Relaxed point defects in CuCd2InS4 (I-42m)

Each is one defect in a periodic cell, named by the atoms that it adds and removes. Nearby atoms may have rearranged, and its site needn't be the most stable one. Unless it was free, the lattice is the bulk crystal's, which may come from another functional.

S in place of one Cd atom (Cd11Cu6In6S25, charge +1, atomic moments summing to 0.8 μB), relaxed in r2SCAN:
48
Lattice="2.8398 -8.5195 -5.758 2.8398 8.5195 -5.758 8.5195 -2.8398 5.758" pbc="T T T"
Cd 5.7 -2.841 -8.655
S 5.735 2.877 -7.994
S 4.165 -1.458 -7.174
S 7.194 -4.174 -7.125
S 9.79 -1.414 -7.14
S 7.047 1.642 -6.885
S 4.332 4 -6.884
In 5.639 -5.618 -5.805
Cu 8.524 -2.828 -5.814
In 5.565 -0.103 -5.668
S 4.152 -4.124 -4.58
S 12.861 -1.505 -4.585
S 7.133 -7.121 -4.471
S 9.871 -4.164 -4.492
S 4.177 7.196 -4.463
S 7.181 -1.512 -4.447
S 4.162 1.447 -4.362
S 9.875 1.437 -4.441
S 7.231 4.198 -4.332
Cd 5.629 -2.931 -2.954
Cd 11.393 -2.752 -3.004
Cd 5.643 -8.433 -2.946
Cd 8.512 -5.638 -2.938
Cd 8.503 -0.029 -2.864
Cd 5.689 2.81 -2.858
Cd 2.806 -0.058 -2.835
S 9.994 -7.004 -1.413
S 1.348 1.361 -1.373
S 10.086 4.245 -1.356
S 7.013 -4.34 -1.342
S 4.368 -1.383 -1.343
S 10.012 -1.393 -1.346
S 7.024 1.315 -1.311
In 8.555 -8.527 -0.064
Cu 11.362 -5.665 -0.117
In 8.5 -2.854 -0.004
Cu 11.319 -0.102 0.036
Cu 5.639 0.002 0.001
In 8.513 2.827 -0.014
Cu 5.722 -5.648 0.066
In 2.969 -2.784 0.115
S 10.021 -4.362 1.305
S 7.015 -1.345 1.315
S 10.044 1.352 1.29
Cd 8.554 -5.751 2.808
Cd 8.531 0.009 2.834
Cd 5.731 -2.792 2.96
Cu 8.5 -2.823 5.683

S in place of one In atom (Cd12Cu6In5S25, charge +1), loosely relaxed in r2SCAN:
48
Lattice="2.8398 -8.5195 -5.758 2.8398 8.5195 -5.758 8.5195 -2.8398 5.758" pbc="T T T"
Cd 5.721 -2.822 -8.582
Cd 8.526 -0.018 -8.561
Cd 5.682 2.811 -8.546
S 7.188 -4.264 -7.1
S 4.184 4.235 -7.086
S 9.915 -1.488 -7.035
S 4.248 -1.471 -6.896
S 7.145 1.432 -6.913
In 5.679 -5.732 -5.758
Cu 8.592 -2.962 -5.778
Cu 2.865 -2.874 -5.726
S 5.691 -0.046 -5.725
Cu 2.864 8.499 -5.74
S 7.211 -1.548 -4.636
S 4.09 1.538 -4.611
S 7.156 -7.2 -4.395
S 4.193 -4.256 -4.397
S 9.918 -4.202 -4.37
S 12.897 -1.509 -4.386
S 9.877 1.498 -4.439
S 7.148 4.227 -4.428
S 4.207 7.185 -4.388
Cd 5.689 -2.802 -2.962
Cd 2.856 0.03 -2.957
Cd 8.461 -0.013 -2.963
Cd 5.635 2.775 -2.989
Cd 8.518 -5.704 -2.871
Cd 11.404 -2.822 -2.808
S 6.982 -4.333 -1.372
S 4.34 -1.323 -1.392
S 9.949 -1.338 -1.356
S 6.997 1.338 -1.369
S 10.051 -7.026 -1.326
S 1.355 1.309 -1.34
S 10.014 4.343 -1.312
In 8.577 -8.515 0.045
Cu 5.652 -5.652 -0.001
In 2.852 -2.786 -0.022
In 8.472 -2.842 -0.016
Cu 5.642 0.01 -0.02
Cu 11.268 0.092 -0.023
In 8.502 2.832 -0.038
S 9.985 -4.317 1.299
S 7.006 -1.332 1.306
S 9.997 1.405 1.37
Cd 8.508 -5.649 2.871
Cd 5.692 -2.828 2.884
Cd 8.529 -0.035 2.868

Cu in place of one S atom (Cd12Cu7In6S23, charge +1), relaxed in r2SCAN:
48
Lattice="2.8398 -8.5195 -5.758 2.8398 8.5195 -5.758 8.5195 -2.8398 5.758" pbc="T T T"
Cd 5.609 -2.878 -8.613
Cd 5.845 2.491 -8.522
S 4.182 -1.504 -7.052
S 9.869 -1.511 -7.065
S 4.28 4.127 -7.058
S 7.132 -4.177 -7.048
In 5.845 0.165 -6.13
Cu 6.028 2.712 -5.943
In 5.621 -5.679 -5.761
Cu 14.155 -2.831 -5.78
Cu 2.84 2.806 -5.759
Cu 2.871 -2.89 -5.727
Cu 8.481 -2.831 -5.733
S 7.113 -1.408 -4.559
S 9.844 -4.189 -4.456
S 4.234 1.477 -4.477
S 9.841 1.486 -4.457
S 7.172 -7.128 -4.425
S 12.821 -1.519 -4.414
S 7.038 4.194 -4.443
S 4.12 7.199 -4.404
S 4.115 -4.307 -4.339
Cd 5.854 -8.687 -3.03
Cd 5.654 -2.786 -3.009
Cd 8.539 -5.662 -2.851
Cd 11.333 -2.897 -2.862
Cd 2.847 0.015 -2.925
Cd 8.468 -0.048 -2.924
Cd 5.581 2.77 -2.768
Cd 8.603 5.65 -2.818
S 7.002 -4.272 -1.382
S 4.363 -1.306 -1.358
S 10.035 -7.033 -1.332
S 10 -1.337 -1.349
S 1.335 1.316 -1.335
S 7.034 1.316 -1.321
S 10.051 4.246 -1.323
In 2.799 -2.694 -0.063
In 8.553 -8.502 0.002
In 8.529 -2.832 -0.015
Cu 5.661 0.023 0.017
In 8.501 2.809 0.017
Cu 5.875 -5.371 0.243
S 10.016 -4.341 1.311
S 6.991 -1.378 1.322
S 10.005 1.314 1.314
Cd 8.563 -5.738 2.843
Cd 8.51 -0.033 2.861

Cu in place of one S atom (Cd12Cu7In6S23, charge +3), loosely relaxed in r2SCAN:
48
Lattice="2.8398 -8.5195 -5.758 2.8398 8.5195 -5.758 8.5195 -2.8398 5.758" pbc="T T T"
Cd 5.761 -2.92 -8.73
S 4.147 -1.577 -7.279
S 7.192 -4.195 -7.117
S 9.805 -1.535 -7.12
S 4.269 4.154 -7.123
In 5.703 -5.668 -5.789
Cu 8.521 -2.911 -5.78
Cu 2.894 -2.814 -5.789
In 5.288 -0.555 -5.445
Cu 5.3 3.005 -5.372
S 9.904 -4.188 -4.488
S 4.329 -4.071 -4.46
S 7.233 -1.558 -4.45
S 12.814 -1.501 -4.52
S 9.866 1.41 -4.46
S 7.089 4.144 -4.531
S 4.172 7.191 -4.505
S 7.251 -7.066 -4.447
S 4.153 1.367 -4.44
Cd 2.582 -5.349 -3.344
Cd 6.014 -8.783 -3.241
Cd 8.642 -5.64 -2.869
Cd 11.321 -2.791 -2.945
Cd 8.522 -0.024 -2.877
Cd 5.791 -2.871 -2.765
Cd 8.546 5.614 -2.837
Cd 2.687 -0.034 -2.736
Cd 5.716 2.733 -2.705
S 4.424 -1.26 -1.367
S 10.059 -7.023 -1.314
S 7.139 -4.346 -1.297
S 10.026 -1.364 -1.345
S 7.091 1.274 -1.278
S 1.303 1.411 -1.288
S 10.051 4.286 -1.332
In 8.496 -8.528 -0.138
In 2.88 -2.692 -0.123
In 8.575 -2.817 0.043
Cu 11.313 -0.03 -0.039
In 8.563 2.812 0.012
Cu 5.709 0.009 0.067
Cu 6.05 -5.358 0.353
S 10.07 -4.355 1.338
S 10.041 1.297 1.303
S 6.999 -1.403 1.353
Cd 8.461 -5.67 2.799
Cd 8.496 0.006 2.84
Cu 8.496 -2.831 5.708

Cu in place of one S atom (Cd12Cu7In6S23, charge -1), relaxed in r2SCAN:
48
Lattice="2.8398 -8.5195 -5.758 2.8398 8.5195 -5.758 8.5195 -2.8398 5.758" pbc="T T T"
Cd 5.639 -2.765 -8.617
S 9.68 -1.319 -7.226
S 4.355 3.977 -7.188
S 7.196 -4.146 -7.14
S 4.24 -1.406 -7.024
Cu 7.384 1.749 -6.715
In 5.698 -5.621 -5.817
Cu 8.557 -2.8 -5.818
Cu 2.899 2.846 -5.776
In 5.626 5.605 -5.794
In 5.859 0.139 -5.614
S 4.129 -4.159 -4.561
S 7.197 -7.161 -4.549
S 9.9 -4.157 -4.476
S 12.784 -1.496 -4.505
S 4.173 7.148 -4.494
S 9.867 1.396 -4.391
S 7.128 4.159 -4.39
S 7.17 -1.702 -4.331
S 4.022 1.45 -4.324
Cd 5.333 -8.1 -3.007
Cd 3.226 -6.034 -3.031
Cd 8.516 -5.686 -2.979
Cd 5.577 -2.955 -2.881
Cd 11.399 -2.849 -2.855
Cd 8.448 -0.125 -2.881
Cd 5.592 2.746 -2.883
Cd 2.762 -0.063 -2.806
Cd 11.423 2.691 -2.818
Cd 8.414 5.754 -2.84
S 9.989 -7.01 -1.387
S 9.995 4.31 -1.415
S 7.057 -4.366 -1.318
S 4.314 -1.416 -1.307
S 10.021 -1.356 -1.299
S 7.034 1.323 -1.342
S 1.308 1.37 -1.305
In 8.481 -8.542 -0.108
Cu 11.324 -5.604 -0.078
In 8.546 -2.849 0.024
Cu 5.694 -0.047 -0.03
In 8.524 2.839 -0.029
Cu 11.308 5.648 -0.033
Cu 6.038 -5.366 0.404
S 7.018 -1.369 1.334
S 10.042 1.371 1.291
S 9.972 -4.395 1.353
Cd 8.545 0.014 2.842

Cu in place of one S atom (Cd12Cu7In6S23, charge -3), loosely relaxed in r2SCAN:
48
Lattice="2.8398 -8.5195 -5.758 2.8398 8.5195 -5.758 8.5195 -2.8398 5.758" pbc="T T T"
Cd 5.641 -2.794 -8.66
Cd 8.113 0.229 -8.58
S 4.223 4.093 -7.303
S 4.137 -1.552 -7.083
S 9.812 -1.367 -7.12
S 7.136 -4.143 -7.041
In 6.357 -0.168 -6.32
In 5.563 5.62 -5.871
Cu 8.604 -2.828 -5.778
Cu 2.986 2.859 -5.803
In 5.633 -5.65 -5.706
Cu 14.111 -2.783 -5.734
In 11.374 -0.042 -5.682
Cu 5.948 2.267 -5.543
S 9.728 1.556 -4.572
S 4.133 7.116 -4.561
S 7.132 -7.208 -4.456
S 4.09 -4.191 -4.448
S 9.917 -4.188 -4.417
S 4.167 1.506 -4.401
S 7.073 4.252 -4.363
S 7.285 -1.642 -4.309
S 12.976 -1.359 -4.323
Cd 11.28 2.772 -2.95
Cd 8.467 -5.691 -2.923
Cd 5.613 -2.854 -2.944
Cd 11.5 -2.805 -2.887
Cd 2.82 0.009 -2.885
Cd 8.542 0.006 -2.927
Cd 5.583 2.81 -2.764
Cd 8.447 5.763 -2.833
Cd 3.783 -5.916 -2.373
S 9.961 -7.037 -1.353
S 9.996 4.349 -1.364
S 6.978 -4.346 -1.328
S 4.304 -1.365 -1.339
S 10.054 -1.32 -1.34
S 7.051 1.332 -1.311
S 1.32 1.368 -1.329
Cu 5.415 -5.606 -0.201
In 8.52 -2.828 -0.072
Cu 11.291 -5.668 -0.006
Cu 5.653 -0.006 0.005
In 8.542 2.847 0.003
S 9.966 -4.324 1.324
S 7.02 -1.355 1.312
S 10.034 1.321 1.278
Cd 8.515 0.027 2.862

Cu in place of one S atom (Cd12Cu7In6S23, charge +2, atomic moments summing to 0.7 μB), loosely relaxed in r2SCAN:
48
Lattice="2.8398 -8.5195 -5.758 2.8398 8.5195 -5.758 8.5195 -2.8398 5.758" pbc="T T T"
Cd 5.652 -2.866 -8.625
Cd 5.694 2.718 -8.626
S 7.154 -4.165 -7.052
S 4.179 -1.527 -7.06
S 9.879 -1.55 -7.087
S 4.217 4.181 -7.07
In 5.8 0.075 -6.009
Cu 5.588 2.656 -5.868
In 5.648 -5.675 -5.774
Cu 2.875 -2.893 -5.738
Cu 8.511 -2.845 -5.728
Cu 2.83 2.844 -5.711
S 9.885 -4.183 -4.455
S 7.155 -1.443 -4.526
S 9.835 1.445 -4.494
S 7.01 4.118 -4.514
S 7.216 -7.095 -4.441
S 4.176 -4.249 -4.357
S 12.837 -1.528 -4.429
S 4.18 1.476 -4.426
S 4.146 7.204 -4.422
Cd 5.967 -8.745 -3.12
Cd 8.577 -5.641 -2.856
Cd 11.347 -2.882 -2.854
Cd 5.694 -2.786 -2.942
Cd 2.79 -0.034 -2.853
Cd 8.498 -0.049 -2.906
Cd 8.562 5.579 -2.877
Cd 5.604 2.765 -2.733
S 7.044 -4.278 -1.364
S 10.048 -7.033 -1.331
S 4.39 -1.289 -1.34
S 10.038 -1.323 -1.336
S 1.328 1.338 -1.32
S 7.064 1.311 -1.316
S 10.054 4.253 -1.341
In 2.826 -2.694 -0.069
In 8.555 -8.534 -0.04
In 8.552 -2.809 -0.018
Cu 5.705 0.024 0.037
In 8.525 2.815 0.012
Cu 11.314 5.679 -0.029
Cu 5.935 -5.358 0.27
S 10.033 -4.338 1.302
S 6.997 -1.401 1.334
S 10.006 1.335 1.341
Cd 8.492 -5.702 2.767
Cd 8.505 -0.036 2.852

Cu in place of one S atom (Cd12Cu7In6S23, charge -2, atomic moments summing to 0.6 μB), loosely relaxed in r2SCAN:
48
Lattice="2.8398 -8.5195 -5.758 2.8398 8.5195 -5.758 8.5195 -2.8398 5.758" pbc="T T T"
Cd 5.626 -2.832 -8.676
Cd 8.183 0.112 -8.512
S 4.204 4.136 -7.284
S 4.142 -1.563 -7.078
S 9.872 -1.402 -7.078
S 7.134 -4.148 -7.033
In 6.333 -0.246 -6.419
In 5.565 5.657 -5.868
Cu 8.596 -2.824 -5.764
Cu 2.954 2.862 -5.815
In 5.629 -5.667 -5.723
Cu 14.114 -2.779 -5.73
In 11.405 -0.033 -5.655
Cu 6.015 2.199 -5.559
S 9.738 1.565 -4.579
S 4.214 1.5 -4.477
S 4.127 7.126 -4.536
S 7.068 -7.221 -4.385
S 4.103 -4.222 -4.414
S 9.9 -4.195 -4.403
S 7.257 -1.57 -4.365
S 7.068 4.248 -4.389
S 12.988 -1.369 -4.292
Cd 5.63 -2.812 -2.964
Cd 11.281 2.807 -2.959
Cd 8.479 -5.706 -2.904
Cd 11.479 -2.812 -2.88
Cd 2.858 0.013 -2.919
Cd 8.523 0.039 -2.922
Cd 5.568 2.816 -2.78
Cd 8.469 5.732 -2.843
Cd 3.684 -5.81 -2.33
S 6.994 -4.308 -1.361
S 10.031 -1.315 -1.358
S 9.977 -7.045 -1.336
S 4.313 -1.346 -1.336
S 1.333 1.344 -1.345
S 7.018 1.344 -1.302
S 9.994 4.342 -1.347
Cu 5.451 -5.57 -0.219
In 8.517 -2.809 -0.065
Cu 11.3 -5.692 -0.002
Cu 5.625 0.018 0.029
In 8.525 2.846 0.007
S 9.975 -4.307 1.308
S 7.008 -1.353 1.312
S 10.016 1.305 1.27
Cd 8.511 0.01 2.862

Cu in place of one In atom (Cd12Cu7In5S24, charge -2), relaxed in r2SCAN:
48
Lattice="2.8398 -8.5195 -5.758 2.8398 8.5195 -5.758 8.5195 -2.8398 5.758" pbc="T T T"
Cu 5.683 -0.004 -11.494
Cd 8.432 0.071 -8.55
Cd 5.629 -2.774 -8.542
Cd 5.758 2.761 -8.549
S 7.198 -4.214 -7.094
S 9.865 -1.491 -7.086
S 4.182 4.182 -7.083
S 4.275 -1.419 -6.97
S 7.074 1.392 -6.956
In 5.682 -5.672 -5.763
Cu 2.886 -2.808 -5.784
Cu 5.676 -0.024 -5.757
Cu 8.476 2.795 -5.807
Cu 8.47 -2.807 -5.726
In 11.357 -0.009 -5.747
Cu 2.873 2.791 -5.723
S 4.274 1.395 -4.559
S 7.08 -1.414 -4.547
S 7.154 -7.186 -4.416
S 4.173 -4.22 -4.418
S 9.88 -4.168 -4.422
S 12.849 -1.486 -4.411
S 9.866 1.498 -4.433
S 7.175 4.187 -4.431
S 4.2 7.159 -4.412
Cd 5.739 -2.78 -2.976
Cd 8.446 -0.082 -2.97
Cd 2.922 0.065 -2.969
Cd 5.602 2.755 -2.969
Cd 8.512 -5.666 -2.884
Cd 8.505 5.684 -2.882
Cd 11.438 -2.908 -2.788
S 10.013 -7.025 -1.321
S 7.006 -4.321 -1.332
S 4.325 -1.361 -1.349
S 10 -1.329 -1.348
S 1.363 1.324 -1.334
S 7.031 1.347 -1.344
S 10.01 4.331 -1.321
In 2.84 -2.842 -0.006
In 8.532 -2.838 -0.028
Cu 5.662 -0.001 -0.019
In 8.506 2.828 0.006
S 10.008 -4.331 1.323
S 7.035 -1.342 1.324
S 10.034 1.363 1.334
Cd 8.528 -5.688 2.874
Cd 8.543 0.009 2.882

Cu in place of one In atom (Cd12Cu7In5S24, charge -1, atomic moments summing to 0.9 μB), relaxed in r2SCAN:
48
Lattice="2.8398 -8.5195 -5.758 2.8398 8.5195 -5.758 8.5195 -2.8398 5.758" pbc="T T T"
Cu 5.692 -0.002 -11.5
Cd 5.636 -2.762 -8.559
Cd 8.458 0.057 -8.573
Cd 5.754 2.761 -8.568
S 7.189 -4.205 -7.103
S 9.871 -1.49 -7.084
S 4.195 4.171 -7.082
S 4.246 -1.403 -6.988
S 7.086 1.378 -6.973
In 5.684 -5.678 -5.759
Cu 2.886 -2.804 -5.785
Cu 5.668 -0.027 -5.775
Cu 8.471 2.784 -5.816
Cu 8.452 -2.787 -5.725
Cu 2.886 2.774 -5.716
S 7.078 -1.383 -4.523
S 4.275 1.365 -4.538
S 7.161 -7.181 -4.418
S 4.179 -4.216 -4.422
S 9.864 -4.157 -4.429
S 12.856 -1.487 -4.422
S 9.872 1.5 -4.435
S 7.174 4.179 -4.437
S 4.203 7.164 -4.416
Cd 5.72 -2.786 -2.96
Cd 5.628 2.764 -2.956
Cd 8.51 -5.669 -2.88
Cd 2.896 0.034 -2.944
Cd 8.467 -0.045 -2.943
Cd 11.365 2.829 -2.875
Cd 8.509 5.676 -2.883
Cd 11.417 -2.878 -2.818
S 10.022 -7.019 -1.327
S 7 -4.321 -1.338
S 4.326 -1.361 -1.344
S 9.991 -1.336 -1.337
S 1.369 1.329 -1.337
S 7.024 1.344 -1.329
S 10.013 4.332 -1.316
In 8.529 -8.52 0.01
In 2.841 -2.842 -0.004
In 8.515 -2.847 -0.013
Cu 5.659 -0.009 -0.012
In 8.511 2.832 0.001
S 10.002 -4.339 1.324
S 7.03 -1.344 1.329
S 10.048 1.354 1.335
Cd 8.539 0 2.881

Cd in place of one S atom (Cd13Cu6In6S23, charge +2), relaxed in r2SCAN:
48
Lattice="2.8398 -8.5195 -5.758 2.8398 8.5195 -5.758 8.5195 -2.8398 5.758" pbc="T T T"
Cd 5.674 -2.892 -8.668
S 7.168 -4.196 -7.108
S 4.143 -1.546 -7.145
S 9.804 -1.488 -7.085
S 4.203 4.109 -7.076
Cd 7.44 1.76 -6.885
In 5.673 -5.68 -5.805
Cu 8.486 -2.871 -5.775
In 5.533 -0.144 -5.702
S 4.228 -4.151 -4.452
S 9.856 -4.182 -4.468
S 7.179 -1.506 -4.457
S 12.805 -1.535 -4.488
S 4.158 1.477 -4.451
S 4.143 7.132 -4.489
S 7.185 -7.128 -4.441
S 9.866 1.452 -4.406
S 7.123 4.182 -4.407
Cd 5.816 -8.704 -3.115
Cd 2.659 -5.539 -3.127
Cd 8.582 -5.678 -2.895
Cd 5.679 -2.805 -2.858
Cd 11.312 -2.847 -2.898
Cd 2.809 -0.007 -2.858
Cd 5.648 2.777 -2.853
Cd 8.471 -0.026 -2.842
Cd 11.379 2.836 -2.844
Cd 8.53 5.677 -2.843
S 7.078 -4.305 -1.35
S 10.026 -7.043 -1.338
S 10.003 -1.361 -1.335
S 4.336 -1.332 -1.314
S 1.329 1.341 -1.318
S 7.005 1.325 -1.306
S 10.001 4.303 -1.33
In 8.511 -8.519 -0.063
In 2.837 -2.843 -0.056
Cu 11.342 -5.693 -0.03
In 8.557 -2.812 0.048
Cu 5.674 -0.004 0.024
Cu 11.328 -0.029 -0.011
In 8.507 2.819 0.001
Cu 6.088 -5.262 0.407
S 10.021 -4.358 1.336
S 7.008 -1.363 1.342
S 10.006 1.324 1.3
Cd 8.533 -0.017 2.855
Cu 8.497 -2.857 5.719

Cd in place of one S atom (Cd13Cu6In6S23, charge -2), relaxed in r2SCAN:
48
Lattice="2.8398 -8.5195 -5.758 2.8398 8.5195 -5.758 8.5195 -2.8398 5.758" pbc="T T T"
Cd 5.668 -2.845 -8.683
Cd 7.756 0.32 -8.743
S 4.336 3.957 -7.255
S 7.214 -4.213 -7.159
S 4.104 -1.588 -7.158
S 9.547 -1.214 -7.181
Cd 7.179 2.247 -6.675
In 6.024 -0.196 -5.989
In 5.736 -5.662 -5.778
Cu 8.535 -2.811 -5.836
In 11.204 0.018 -5.83
Cu 2.999 2.792 -5.763
In 5.729 5.478 -5.828
S 4.205 -4.079 -4.614
S 12.7 -1.558 -4.632
S 4.157 6.985 -4.629
S 9.859 -4.225 -4.498
S 4.265 1.352 -4.483
S 7.076 -7.226 -4.39
S 7.223 -1.737 -4.265
S 9.891 1.481 -4.29
S 7.232 4.332 -4.163
Cd 3.095 -5.963 -3.308
Cd 8.468 -5.696 -2.937
Cd 11.366 -2.879 -2.912
Cd 8.466 -0.094 -2.855
Cd 2.916 0.018 -2.865
Cd 5.67 2.724 -2.939
Cd 5.608 -2.975 -2.798
Cd 11.456 2.782 -2.785
Cd 8.419 5.946 -2.657
S 9.956 4.302 -1.396
S 9.941 -7.038 -1.348
S 4.341 -1.397 -1.284
S 10.094 -1.331 -1.326
S 1.363 1.345 -1.317
S 7.008 1.289 -1.296
S 7.144 -4.298 -1.218
Cu 11.239 -5.624 -0.05
In 8.538 2.789 -0.017
In 8.611 -2.763 0.05
Cu 5.633 -0.018 0.076
Cu 6.093 -5.258 0.535
S 10.059 1.272 1.259
S 10.016 -4.326 1.391
S 7.04 -1.335 1.385
Cd 8.556 0.031 2.899
Cu 8.505 -2.919 5.662

Cd in place of one S atom (Cd13Cu6In6S23, charge -4), relaxed in r2SCAN:
48
Lattice="2.8398 -8.5195 -5.758 2.8398 8.5195 -5.758 8.5195 -2.8398 5.758" pbc="T T T"
Cu 5.713 0.001 -11.426
Cd 5.656 -2.822 -8.626
Cd 8.456 -0.158 -8.368
Cd 5.497 2.76 -8.301
S 7.106 -4.273 -7.081
S 4.054 -1.623 -7.115
S 3.893 4.319 -7.09
S 9.9 -1.812 -7.042
In 5.914 0.232 -6.47
In 5.634 5.607 -5.807
In 5.609 -5.741 -5.684
Cu 8.417 -2.952 -5.679
In 11.258 -0.155 -5.73
Cu 2.863 2.835 -5.665
S 7.148 -7.329 -4.528
S 4.027 -4.268 -4.46
S 7.077 -1.509 -4.521
S 4.236 1.438 -4.516
S 9.788 -4.315 -4.38
S 12.867 -1.513 -4.371
S 9.81 1.502 -4.444
S 7.19 4.146 -4.386
S 4.212 7.152 -4.399
Cd 5.602 -2.877 -3.033
Cd 8.425 -0.094 -2.995
Cd 8.346 -5.84 -2.876
Cd 11.357 -2.933 -2.912
Cd 2.951 0.05 -2.9
Cd 5.604 2.769 -2.914
Cd 5.062 -6.304 -1.558
S 4.366 -1.395 -1.367
S 10.102 -1.236 -1.419
S 7.05 1.322 -1.374
S 9.885 -7.081 -1.289
S 7.213 -4.093 -1.343
S 1.322 1.285 -1.341
S 10.019 4.367 -1.233
Cu 5.708 -0.035 -0.076
Cu 11.28 -5.738 0.013
In 8.708 -2.671 0.017
In 8.494 2.822 -0.007
Cu 6.207 -5.124 0.396
S 7.058 -1.308 1.336
S 10.04 -4.31 1.354
S 9.958 1.324 1.358
Cd 8.397 -5.571 2.799
Cd 5.753 -2.888 2.835
Cd 8.492 0.031 2.97

Cd in place of one S atom (Cd13Cu6In6S23, charge +1, atomic moments summing to 0.6 μB), relaxed in r2SCAN:
48
Lattice="2.8398 -8.5195 -5.758 2.8398 8.5195 -5.758 8.5195 -2.8398 5.758" pbc="T T T"
Cd 5.642 -2.851 -8.63
S 7.177 -4.185 -7.124
S 4.167 -1.498 -7.094
S 9.763 -1.455 -7.123
S 4.225 4.07 -7.101
Cd 7.446 1.784 -6.969
In 5.682 -5.664 -5.812
Cu 8.496 -2.868 -5.778
In 5.656 5.65 -5.803
In 5.67 -0.036 -5.708
S 7.233 -7.128 -4.51
S 9.872 -4.176 -4.465
S 4.215 -4.119 -4.516
S 12.788 -1.519 -4.485
S 4.141 7.131 -4.483
S 7.168 -1.593 -4.397
S 4.103 1.448 -4.393
S 9.852 1.434 -4.407
S 7.116 4.165 -4.401
Cd 5.751 -8.569 -3.123
Cd 2.79 -5.608 -3.123
Cd 8.56 -5.673 -2.909
Cd 11.34 -2.857 -2.87
Cd 8.456 -0.077 -2.865
Cd 5.611 2.749 -2.866
Cd 5.648 -2.854 -2.849
Cd 2.797 -0.028 -2.832
Cd 11.37 2.796 -2.836
Cd 8.496 5.687 -2.847
S 10.011 -7.028 -1.338
S 7.091 -4.304 -1.327
S 4.326 -1.365 -1.299
S 10.016 -1.348 -1.325
S 1.315 1.342 -1.299
S 7.024 1.323 -1.33
S 9.989 4.304 -1.346
In 8.495 -8.524 -0.074
Cu 11.327 -5.647 -0.037
In 8.571 -2.807 0.046
Cu 5.71 -0.034 -0.009
Cu 11.35 -0.031 0.012
In 8.504 2.816 -0.002
Cu 11.315 5.657 -0.025
Cu 6.08 -5.277 0.411
S 10.014 1.337 1.306
S 9.996 -4.37 1.356
S 7.018 -1.367 1.353
Cd 8.538 -0.004 2.869

Cd in place of one S atom (Cd13Cu6In6S23, charge -1, atomic moments summing to 0.5 μB), loosely relaxed in r2SCAN:
48
Lattice="2.8398 -8.5195 -5.758 2.8398 8.5195 -5.758 8.5195 -2.8398 5.758" pbc="T T T"
Cd 5.649 -2.794 -8.655
S 7.212 -4.152 -7.174
S 9.589 -1.242 -7.233
S 4.426 3.913 -7.208
S 4.127 -1.529 -7.096
Cd 7.329 1.845 -6.678
In 5.73 -5.604 -5.825
Cu 8.529 -2.781 -5.845
Cu 2.952 2.846 -5.769
In 5.679 5.542 -5.803
In 5.732 -0.089 -5.67
S 4.186 -4.11 -4.565
S 12.705 -1.523 -4.591
S 4.134 7.07 -4.593
S 7.206 -7.139 -4.525
S 9.88 -4.158 -4.508
S 7.174 -1.723 -4.292
S 4.061 1.414 -4.33
S 9.895 1.446 -4.318
S 7.182 4.231 -4.288
Cd 3.181 -6.049 -3.261
Cd 5.253 -8.161 -3.171
Cd 8.519 -5.649 -2.951
Cd 11.37 -2.845 -2.882
Cd 8.463 -0.113 -2.872
Cd 5.634 2.732 -2.901
Cd 5.603 -2.975 -2.795
Cd 2.781 -0.048 -2.767
Cd 11.477 2.684 -2.765
Cd 8.411 5.84 -2.758
S 9.967 -7.013 -1.368
S 9.982 4.293 -1.432
S 7.133 -4.314 -1.251
S 4.333 -1.405 -1.273
S 10.074 -1.317 -1.307
S 7.033 1.308 -1.326
S 1.313 1.386 -1.28
In 8.402 -8.494 -0.111
Cu 11.279 5.634 -0.078
Cu 11.261 -5.63 -0.026
In 8.604 -2.789 0.047
Cu 5.712 -0.047 0.015
In 8.528 2.831 -0.032
Cu 6.087 -5.302 0.469
S 10.045 1.344 1.271
S 9.984 -4.369 1.4
S 7.04 -1.357 1.372
Cd 8.552 0.036 2.866

Cd in place of one S atom (Cd13Cu6In6S23, charge -3, atomic moments summing to 0.6 μB), relaxed in r2SCAN:
48
Lattice="2.8398 -8.5195 -5.758 2.8398 8.5195 -5.758 8.5195 -2.8398 5.758" pbc="T T T"
Cu 5.693 0.004 -11.431
Cd 5.65 -2.839 -8.635
Cd 8.489 -0.169 -8.383
Cd 5.503 2.782 -8.332
S 7.113 -4.258 -7.083
S 4.087 -1.588 -7.135
S 9.921 -1.784 -6.993
S 3.943 4.316 -7.018
In 5.927 0.234 -6.407
In 11.283 -0.11 -5.759
In 5.653 5.647 -5.806
In 5.614 -5.734 -5.703
Cu 8.416 -2.951 -5.67
Cu 2.841 2.811 -5.652
S 7.155 -7.321 -4.56
S 4.035 -4.245 -4.502
S 7.076 -1.518 -4.501
S 4.225 1.425 -4.502
S 9.778 -4.318 -4.375
S 12.834 -1.491 -4.384
S 9.847 1.488 -4.416
S 7.154 4.178 -4.382
S 4.214 7.145 -4.408
Cd 5.603 -2.903 -3.029
Cd 8.428 -0.108 -2.984
Cd 8.333 -5.847 -2.884
Cd 11.344 -2.932 -2.917
Cd 2.929 0.04 -2.896
Cd 5.582 2.763 -2.906
Cd 5.069 -6.307 -1.624
S 4.361 -1.409 -1.365
S 10.095 -1.252 -1.411
S 7.058 1.331 -1.389
S 9.899 -7.064 -1.299
S 7.177 -4.137 -1.321
S 1.318 1.287 -1.339
S 10.011 4.352 -1.245
Cu 5.724 -0.034 -0.09
Cu 11.292 -5.695 -0.022
In 8.684 -2.691 0.005
In 8.482 2.819 0.006
Cu 6.158 -5.17 0.416
S 10.032 -4.313 1.343
S 7.052 -1.32 1.33
S 9.949 1.317 1.355
Cd 8.452 -5.588 2.841
Cd 5.746 -2.869 2.853
Cd 8.49 0.016 2.961
